Relaxed point defects in La3YS6 (P21/m)

Each is one defect in a periodic cell, named by the atoms that it adds and removes. Nearby atoms may have rearranged, and its site needn't be the most stable one. Unless it was free, the lattice is the bulk crystal's, which may come from another functional.

La in place of one S atom (La25S47Y8, charge +3, atomic moments summing to 1.2 μB), relaxed in r2SCAN+rVV10:
80
Lattice="7.5318 -8.1946 0.0274 7.5318 8.1946 0.0274 0.0576 0 15.5996" pbc="T T T"
La 5.555 -5.137 0.714
La 13.088 -1.008 0.741
La 5.495 -1.032 0.757
La 5.497 3.079 0.756
S 8.518 -5.12 1.079
S 0.985 -1.027 1.053
S 8.444 -0.992 1.117
S 8.446 3.038 1.117
S 3.825 -3.131 1.778
S 11.357 -3.016 1.802
S 3.78 1.025 1.776
S 11.351 1.024 1.79
La 8.588 -3.028 3.223
La 1.153 1.024 3.213
La 8.587 5.074 3.221
La 8.556 1.021 3.274
S 6.469 -5.154 3.529
S 6.342 -0.981 3.555
S 14.001 -0.991 3.556
S 6.343 3.03 3.554
S 10.191 -5.003 4.519
S 2.657 -1.147 4.491
S 10.15 -1.012 4.563
S 10.15 3.058 4.563
La 4.826 -3.123 4.676
La 12.332 1.026 4.692
La 4.827 5.174 4.67
La 4.758 1.024 4.895
S 7.472 -2.791 6.206
S 7.628 1.024 6.223
S 7.467 4.829 6.202
S 8.085 -7.173 6.447
S 4.881 -5.169 6.857
S 12.412 -0.981 6.881
Y 9.106 -4.686 6.998
Y 1.562 -1.47 6.965
Y 9.311 -0.937 7.181
Y 9.313 2.987 7.181
S 4.4 -0.752 7.311
S 4.401 2.8 7.317
Y 5.756 -3.047 8.463
Y 6.191 1.022 8.524
Y 13.4 1.022 8.479
Y 5.755 5.093 8.465
S 10.37 -2.915 8.736
S 10.378 1.023 8.748
S 10.368 4.964 8.736
La 2.263 1.021 8.862
S 7.593 -5.12 9.357
S 7.49 -1.11 9.45
S 7.489 3.156 9.449
S 7.588 7.166 9.353
S 4.679 1.022 10.813
La 10.287 -0.945 10.938
La 10.287 2.991 10.937
La 10.318 -4.783 11.116
S 5.004 -3.173 11.094
La 2.784 -1.364 11.087
S 12.545 1.024 11.095
S 5.008 5.219 11.092
S 1.27 1.023 11.902
S 8.62 1.023 12.131
S 8.626 -2.931 12.194
S 8.629 4.974 12.198
La 6.555 -5.137 12.393
La 6.438 -0.999 12.373
La 14.089 -1.007 12.421
La 6.438 3.047 12.373
S 3.744 -1.085 13.847
S 3.743 3.131 13.845
S 11.307 -0.988 13.875
S 11.307 3.033 13.878
S 6.704 -7.17 14.494
S 6.536 1.024 14.526
S 6.596 -3.06 14.553
S 6.596 5.108 14.553
La 2.08 1.022 14.852
La 9.554 1.023 14.913
La 9.559 -3.017 14.956
La 9.562 5.066 14.957

La in place of one S atom (La25S47Y8, charge +5), loosely relaxed in r2SCAN+rVV10:
80
Lattice="7.5318 -8.1946 0.0274 7.5318 8.1946 0.0274 0.0576 0 15.5996" pbc="T T T"
La 5.562 -5.143 0.724
La 5.499 -1.03 0.764
La 13.093 -1.005 0.752
La 5.497 3.082 0.763
S 0.998 -1.037 1.043
S 8.53 -5.112 1.072
S 8.445 -0.98 1.117
S 8.445 3.027 1.117
S 3.821 -3.144 1.78
S 11.35 -3 1.81
S 3.774 1.024 1.765
S 11.346 1.023 1.793
La 8.574 -3.01 3.197
La 1.174 1.023 3.177
La 8.581 5.058 3.198
La 8.539 1.022 3.282
S 6.497 -5.176 3.541
S 6.321 -0.965 3.555
S 14.029 -0.971 3.568
S 6.323 3.015 3.554
S 10.19 -4.983 4.519
S 2.659 -1.162 4.492
La 4.828 -3.149 4.618
S 10.147 -1.014 4.589
S 10.146 3.059 4.592
La 4.83 5.196 4.616
La 12.31 1.025 4.669
La 4.733 1.026 4.908
S 7.414 -2.707 6.191
S 7.539 1.023 6.248
S 7.413 4.753 6.193
S 8.202 -7.17 6.513
S 4.986 -5.172 6.859
Y 9.033 -4.578 6.913
Y 1.499 -1.569 6.885
S 12.517 -0.976 6.885
Y 9.27 -0.899 7.182
Y 9.268 2.944 7.186
S 4.271 -0.706 7.419
S 4.269 2.751 7.422
Y 5.68 -2.985 8.435
Y 5.679 5.029 8.435
Y 13.404 1.023 8.452
Y 6.149 1.022 8.575
S 10.346 -2.882 8.698
S 10.385 1.022 8.729
S 10.343 4.93 8.698
La 2.194 1.021 8.902
S 7.742 -5.138 9.333
S 7.742 7.184 9.332
S 7.461 -1.116 9.447
S 7.46 3.161 9.448
La 10.295 -0.932 10.924
S 4.656 1.023 10.863
La 10.295 2.977 10.925
S 5.022 -3.192 11.063
S 12.588 1.024 11.066
S 5.022 5.238 11.063
La 10.361 -4.776 11.186
La 2.827 -1.374 11.161
S 1.288 1.022 11.916
S 8.624 1.023 12.119
S 8.658 -2.941 12.183
S 8.656 4.985 12.183
La 6.554 -5.142 12.431
La 6.468 -1.011 12.387
La 6.466 3.057 12.387
La 14.083 -1.006 12.458
S 3.755 -1.101 13.833
S 3.755 3.147 13.831
S 11.334 -0.984 13.866
S 11.333 3.03 13.866
S 6.722 -7.172 14.501
S 6.606 -3.056 14.549
S 6.528 1.024 14.517
S 6.606 5.104 14.548
La 2.098 1.024 14.87
La 9.571 1.024 14.904
La 9.568 -3.005 14.96
La 9.568 5.051 14.96

La in place of one S atom (La25S47Y8, charge +4, atomic moments summing to 0.6 μB), loosely relaxed in r2SCAN+rVV10:
80
Lattice="7.5318 -8.1946 0.0274 7.5318 8.1946 0.0274 0.0576 0 15.5996" pbc="T T T"
La 5.562 -5.133 0.71
La 13.094 -1.015 0.737
La 5.501 -1.042 0.764
La 5.499 3.087 0.761
S 0.994 -1.032 1.042
S 8.525 -5.116 1.072
S 8.447 -0.987 1.118
S 8.445 3.03 1.119
S 3.819 -3.143 1.777
S 11.351 -3.005 1.804
S 3.78 1.023 1.757
S 11.359 1.024 1.781
La 8.576 -3.022 3.204
La 1.168 1.024 3.186
La 8.577 5.068 3.203
La 8.555 1.022 3.276
S 6.479 -5.169 3.52
S 14.013 -0.975 3.546
S 6.332 -0.971 3.555
S 6.331 3.021 3.555
S 10.196 -4.996 4.518
S 2.661 -1.152 4.486
La 4.829 -3.141 4.631
S 10.144 -1.017 4.573
S 10.144 3.065 4.574
La 4.831 5.195 4.628
La 12.314 1.026 4.678
La 4.746 1.025 4.904
S 7.44 -2.751 6.189
S 7.576 1.027 6.233
S 7.436 4.798 6.19
S 8.121 -7.167 6.475
S 4.919 -5.16 6.86
Y 9.06 -4.636 6.942
Y 1.522 -1.504 6.91
S 12.456 -0.981 6.883
Y 9.284 -0.92 7.182
Y 9.284 2.974 7.185
S 4.337 -0.724 7.377
S 4.321 2.766 7.401
Y 5.719 -3.01 8.448
Y 13.392 1.025 8.448
Y 5.721 5.064 8.452
Y 6.182 1.023 8.561
S 10.359 -2.902 8.719
S 10.373 1.025 8.741
S 10.355 4.965 8.724
La 2.185 1.005 8.904
S 7.702 -5.139 9.35
S 7.681 7.176 9.354
S 7.481 -1.116 9.451
S 7.48 3.164 9.452
S 4.66 1.017 10.836
La 10.297 -0.938 10.937
La 10.296 2.983 10.938
S 5.022 -3.181 11.077
S 12.575 1.028 11.075
S 5.019 5.223 11.08
La 10.345 -4.782 11.165
La 2.815 -1.373 11.158
S 1.287 1.017 11.907
S 8.624 1.021 12.129
S 8.645 -2.938 12.191
S 8.642 4.981 12.194
La 6.561 -5.14 12.414
La 6.465 -1.006 12.383
La 14.085 -1.007 12.439
La 6.46 3.049 12.385
S 3.753 3.139 13.846
S 3.754 -1.099 13.851
S 11.315 -0.987 13.875
S 11.317 3.032 13.875
S 6.712 -7.17 14.495
S 6.604 -3.058 14.549
S 6.53 1.021 14.528
S 6.602 5.104 14.548
La 2.085 1.025 14.856
La 9.562 1.024 14.909
La 9.562 -3.013 14.957
La 9.56 5.054 14.961

Y in place of one S atom (La24S47Y9, charge +1), relaxed in r2SCAN+rVV10:
80
Lattice="7.5318 -8.1946 0.0274 7.5318 8.1946 0.0274 0.0576 0 15.5996" pbc="T T T"
La 5.498 -5.116 0.728
La 5.526 -1.042 0.754
La 13.03 -1.027 0.754
La 5.524 3.092 0.754
S 8.439 -0.96 1.103
S 8.438 3.009 1.106
S 8.432 -5.068 1.159
S 8.434 7.119 1.156
S 3.787 -3.076 1.761
S 11.32 -3.069 1.789
S 3.785 1.023 1.758
S 11.332 1.025 1.767
La 8.576 -3.056 3.312
La 1.02 1.023 3.325
La 8.57 1.021 3.284
La 8.575 5.102 3.315
S 6.382 -5.123 3.528
S 6.386 -1.033 3.529
S 6.386 3.078 3.529
S 13.915 -1.029 3.554
S 10.166 -5.117 4.528
S 2.636 -1.025 4.499
S 10.156 -1.006 4.549
S 10.157 3.055 4.547
La 4.814 -3.085 4.755
La 4.825 1.025 4.752
La 12.348 1.027 4.772
La 4.815 5.137 4.754
S 7.664 -3.072 6.24
S 7.668 5.119 6.238
S 7.705 -7.171 6.254
S 7.613 1.025 6.26
S 4.785 -5.14 6.902
S 4.75 -1.035 6.912
S 12.32 -1.008 6.926
S 4.75 3.087 6.914
Y 9.301 -5.112 7.126
Y 1.774 -1.038 7.099
Y 9.272 -0.996 7.157
Y 9.275 3.044 7.157
Y 5.866 -3.087 8.45
Y 5.87 5.14 8.449
Y 5.825 1.026 8.47
Y 13.399 1.024 8.483
S 10.363 -3.009 8.682
S 10.378 1.023 8.739
S 10.367 5.061 8.68
S 2.922 1.023 8.761
S 7.509 -5.134 9.401
S 7.447 -1.001 9.397
S 7.447 3.052 9.394
S 7.511 7.182 9.402
La 10.265 -4.977 10.709
La 2.739 -1.17 10.68
La 10.378 -0.988 10.903
La 10.378 3.033 10.903
S 4.975 -3.099 11.079
S 12.564 1.022 11.123
S 4.974 5.145 11.076
S 8.767 -3.079 12.111
S 8.733 1.026 12.1
S 8.768 5.13 12.11
La 6.717 -1.16 12.219
S 1.515 1.026 12.193
La 6.713 3.208 12.215
La 6.584 -5.118 12.348
La 14.115 -1.031 12.374
Y 4.302 1.023 12.971
S 3.714 -1.207 13.946
S 11.296 -1.03 13.875
S 11.296 3.079 13.875
S 3.715 3.256 13.944
S 6.511 1.026 14.415
S 6.605 -3.066 14.508
S 14.129 1.025 14.524
S 6.604 5.115 14.509
La 9.604 1.023 14.884
La 9.483 -2.99 14.971
La 9.48 5.033 14.971
La 1.827 1.027 15.144

Y in place of one S atom (La24S47Y9, charge +3), loosely relaxed in r2SCAN+rVV10:
80
Lattice="7.5318 -8.1946 0.0274 7.5318 8.1946 0.0274 0.0576 0 15.5996" pbc="T T T"
La 5.591 -5.12 0.715
La 5.548 -1.021 0.729
La 13.124 -1.026 0.74
La 5.546 3.069 0.727
S 1.005 -1.044 1.046
S 8.535 -5.103 1.077
S 8.495 -1.008 1.1
S 8.49 3.053 1.106
S 11.364 1.026 1.749
S 3.849 -3.104 1.776
S 11.382 -3.04 1.801
S 3.811 1.023 1.765
La 1.136 1.025 3.148
La 8.581 -3.06 3.23
La 8.543 1.023 3.242
La 8.582 5.106 3.228
S 6.463 -5.17 3.524
S 6.378 -0.996 3.53
S 13.986 -0.972 3.544
S 6.373 3.048 3.533
S 10.155 -5.091 4.541
S 2.616 -1.051 4.511
S 10.113 -1.031 4.516
La 12.25 1.03 4.519
S 10.114 3.078 4.514
La 4.808 -3.07 4.631
La 4.811 5.128 4.624
La 4.779 1.021 4.816
S 7.571 -2.97 6.205
S 7.63 1.026 6.2
S 7.573 5.017 6.204
S 4.766 -5.083 6.757
S 12.303 -1.065 6.781
S 7.896 -7.171 6.87
Y 9.289 -4.833 7.124
Y 1.758 -1.313 7.094
Y 9.239 -0.998 7.141
S 4.56 -0.852 7.128
Y 9.245 3.049 7.141
S 4.544 2.888 7.155
Y 12.706 1.022 8.182
Y 5.781 -2.972 8.434
Y 5.779 5.015 8.435
Y 6.101 1.021 8.506
S 10.448 -2.912 8.745
S 10.448 4.971 8.75
S 10.168 1.023 8.792
S 7.5 -1.07 9.428
S 7.504 3.113 9.425
S 7.685 -4.67 9.464
S 7.679 6.714 9.462
Y 7.951 -7.175 9.603
S 4.865 1.025 10.938
S 12.826 1.025 10.884
La 10.42 -4.939 11.005
La 2.897 -1.215 10.984
La 10.355 -1.011 10.981
La 10.353 3.051 10.98
S 5.03 -3.134 11.102
S 5.029 5.168 11.1
S 1.242 1.017 12.064
S 8.722 1.019 12.124
S 8.735 -2.989 12.19
S 8.741 5.037 12.192
La 6.532 -0.991 12.354
La 6.542 3.035 12.353
La 6.58 -5.042 12.493
La 6.573 7.087 12.49
S 3.777 -1.039 13.833
S 3.783 3.086 13.821
S 11.365 -0.988 13.857
S 11.371 3.033 13.857
S 6.703 -7.172 14.548
S 6.607 1.022 14.528
S 6.646 -3.039 14.568
S 6.645 5.086 14.566
La 9.62 -3.039 14.934
La 2.108 1.03 14.909
La 9.574 1.028 14.904
La 9.622 5.075 14.936

Y in place of one S atom (La24S47Y9, charge +5), relaxed in r2SCAN+rVV10:
80
Lattice="7.5318 -8.1946 0.0274 7.5318 8.1946 0.0274 0.0576 0 15.5996" pbc="T T T"
La 5.445 -5.11 0.719
La 5.46 -1.048 0.749
La 12.979 -1.035 0.744
La 5.459 3.097 0.749
S 8.389 -5.055 1.121
S 8.377 -0.945 1.069
S 8.377 2.995 1.068
S 8.39 7.104 1.121
S 3.746 -3.082 1.749
S 3.712 1.024 1.681
S 11.3 1.024 1.742
S 11.279 -3.062 1.777
La 8.552 1.024 3.235
La 8.55 -3.017 3.267
La 1.033 1.024 3.316
La 8.55 5.066 3.267
S 6.386 -5.114 3.514
S 6.321 -0.992 3.536
S 13.918 -1.031 3.54
S 6.321 3.043 3.535
S 10.159 -5.067 4.502
S 2.626 -1.079 4.476
S 10.171 -1.008 4.495
S 10.171 3.057 4.495
La 4.791 -3.093 4.711
La 12.343 1.025 4.722
La 4.791 5.145 4.711
La 4.757 1.026 4.845
S 7.68 1.025 6.148
S 7.557 -2.912 6.182
S 7.555 4.959 6.182
S 7.79 -7.17 6.266
S 4.826 -5.139 6.867
S 12.358 -1.007 6.895
Y 9.107 -4.912 6.992
Y 1.573 -1.235 6.965
Y 9.352 -0.971 7.093
Y 9.351 3.02 7.094
S 4.478 -0.797 7.242
S 4.476 2.843 7.245
Y 5.808 -3.045 8.406
Y 6.225 1.023 8.362
Y 13.432 1.024 8.438
Y 5.808 5.092 8.407
S 10.36 -2.964 8.627
S 10.358 5.013 8.628
S 10.385 1.024 8.7
S 7.614 -5.162 9.338
S 7.612 7.21 9.338
S 7.542 -1.1 9.381
S 7.542 3.147 9.381
La 2.709 -1.236 10.623
La 10.241 -4.912 10.65
S 4.858 1.024 10.738
La 10.348 -0.971 10.847
La 10.351 3.017 10.848
S 4.982 -3.118 11.017
S 4.981 5.167 11.019
S 12.575 1.024 11.067
S 8.761 -3.085 12.095
S 1.451 1.024 12.135
S 8.7 1.024 12.073
S 8.762 5.132 12.096
La 6.671 -1.166 12.187
La 6.67 3.216 12.187
La 6.547 -5.134 12.361
La 14.081 -1.011 12.39
Y 4.12 1.024 13.154
S 11.277 -1.037 13.828
S 11.275 3.086 13.829
S 3.712 -1.301 13.881
S 3.709 3.346 13.886
S 6.466 1.025 14.347
S 6.582 -3.057 14.465
S 14.047 1.026 14.514
S 6.582 5.104 14.464
La 9.612 1.024 14.86
La 9.454 -2.964 14.965
La 9.454 5.016 14.964
La 1.682 1.025 15.166

Y in place of one S atom (La24S47Y9, charge +2, atomic moments summing to 0.4 μB), relaxed in r2SCAN+rVV10:
80
Lattice="7.5318 -8.1946 0.0274 7.5318 8.1946 0.0274 0.0576 0 15.5996" pbc="T T T"
La 5.49 -5.119 0.738
La 5.517 -1.042 0.751
La 13.026 -1.027 0.761
La 5.517 3.093 0.754
S 8.435 -0.955 1.094
S 8.437 3.006 1.095
S 8.437 7.12 1.148
S 8.43 -5.066 1.158
S 3.785 -3.075 1.761
S 11.319 -3.068 1.795
S 3.784 1.023 1.757
S 11.328 1.023 1.773
La 8.582 -3.056 3.322
La 1.024 1.024 3.336
La 8.579 1.022 3.283
La 8.582 5.101 3.319
S 6.386 -5.124 3.531
S 6.389 -1.033 3.524
S 6.39 3.079 3.524
S 13.922 -1.025 3.556
S 10.168 -5.119 4.529
S 2.636 -1.027 4.499
S 10.16 -1.006 4.548
S 10.16 3.054 4.547
La 4.826 1.024 4.747
La 4.82 -3.086 4.759
La 12.351 1.025 4.782
La 4.821 5.136 4.759
S 7.671 -3.075 6.24
S 7.621 1.024 6.249
S 7.673 5.121 6.237
S 7.713 -7.17 6.261
S 4.787 -5.139 6.906
S 4.749 -1.041 6.907
S 12.321 -1.005 6.93
S 4.751 3.087 6.908
Y 9.308 -5.111 7.13
Y 1.775 -1.036 7.097
Y 9.274 -1 7.153
Y 9.274 3.047 7.151
Y 5.878 -3.088 8.445
Y 5.857 1.022 8.424
Y 5.876 5.141 8.443
Y 13.411 1.025 8.481
S 10.366 -3.008 8.68
S 10.373 1.025 8.737
S 10.363 5.058 8.682
S 2.951 1.019 8.787
S 7.516 -5.135 9.409
S 7.444 -0.999 9.406
S 7.437 3.046 9.401
S 7.517 7.184 9.408
La 10.259 -4.971 10.707
La 2.711 -1.178 10.673
La 10.363 -0.986 10.882
La 10.36 3.032 10.887
S 4.975 -3.101 11.071
S 12.559 1.026 11.119
S 4.976 5.165 11.068
S 8.769 -3.073 12.125
S 8.734 1.021 12.107
S 8.759 5.118 12.116
La 6.702 -1.175 12.237
S 1.497 1.023 12.2
La 6.681 3.211 12.215
La 6.574 -5.123 12.356
La 14.098 -1.022 12.386
Y 4.257 1.028 12.966
S 3.731 -1.224 13.92
S 11.302 -1.029 13.871
S 11.302 3.084 13.871
S 3.727 3.274 13.937
S 6.493 1.026 14.394
S 6.611 -3.072 14.516
S 14.128 1.028 14.533
S 6.606 5.114 14.512
La 9.618 1.025 14.885
La 9.496 -2.988 14.982
La 9.487 5.033 14.974
La 1.824 1.034 15.157

Y in place of one S atom (La24S47Y9, charge +4, atomic moments summing to 0.5 μB), relaxed in r2SCAN+rVV10:
80
Lattice="7.5318 -8.1946 0.0274 7.5318 8.1946 0.0274 0.0576 0 15.5996" pbc="T T T"
La 5.58 -5.129 0.724
La 5.541 -1.013 0.735
La 5.542 3.059 0.734
La 13.113 -1.02 0.751
S 1.002 -1.038 1.044
S 8.534 -5.11 1.072
S 8.491 -1.009 1.097
S 8.491 3.054 1.098
S 3.855 -3.099 1.773
S 11.387 -3.048 1.801
S 3.807 1.023 1.768
S 11.355 1.023 1.755
La 1.138 1.024 3.145
La 8.596 -3.057 3.227
La 8.549 1.023 3.242
La 8.597 5.103 3.228
S 6.463 -5.165 3.527
S 6.383 -1 3.531
S 6.382 3.05 3.531
S 13.994 -0.98 3.553
S 10.148 -5.099 4.546
S 2.615 -1.048 4.519
S 10.125 -1.029 4.509
La 12.262 1.026 4.523
S 10.124 3.076 4.51
La 4.815 -3.068 4.635
La 4.817 5.118 4.633
La 4.795 1.024 4.821
S 7.575 -2.983 6.207
S 7.637 1.025 6.201
S 7.575 5.03 6.208
S 4.759 -5.08 6.767
S 12.29 -1.068 6.792
S 7.893 -7.17 6.882
Y 9.287 -4.837 7.119
Y 1.755 -1.31 7.092
Y 9.242 -1.005 7.129
S 4.564 -0.848 7.132
S 4.56 2.89 7.139
Y 9.242 3.054 7.131
Y 12.691 1.022 8.185
Y 5.774 -2.964 8.435
Y 5.774 5.009 8.435
Y 6.12 1.023 8.498
S 10.435 -2.932 8.753
S 10.153 1.023 8.784
S 10.433 4.982 8.755
S 7.508 -1.073 9.43
S 7.509 3.119 9.429
S 7.665 -4.671 9.475
S 7.66 6.719 9.474
Y 7.953 -7.171 9.596
S 4.855 1.025 10.927
S 12.827 1.024 10.877
La 10.42 -4.947 11.008
La 2.89 -1.202 10.983
La 10.331 -1.006 10.961
La 10.33 3.049 10.961
S 5.018 -3.114 11.102
S 5.017 5.158 11.103
S 1.268 1.021 12.056
S 8.723 1.021 12.131
S 8.747 -2.998 12.194
S 8.748 5.044 12.194
La 6.534 -0.992 12.37
La 6.538 3.039 12.371
La 6.556 -5.042 12.491
La 14.086 -1.105 12.516
S 3.789 -1.05 13.816
S 11.367 -0.982 13.845
S 11.367 3.027 13.846
S 3.791 3.095 13.813
S 6.71 -7.172 14.524
S 6.608 1.023 14.518
S 6.648 -3.043 14.568
S 6.647 5.09 14.567
La 9.631 -3.037 14.941
La 2.128 1.025 14.906
La 9.586 1.024 14.911
La 9.63 5.081 14.942
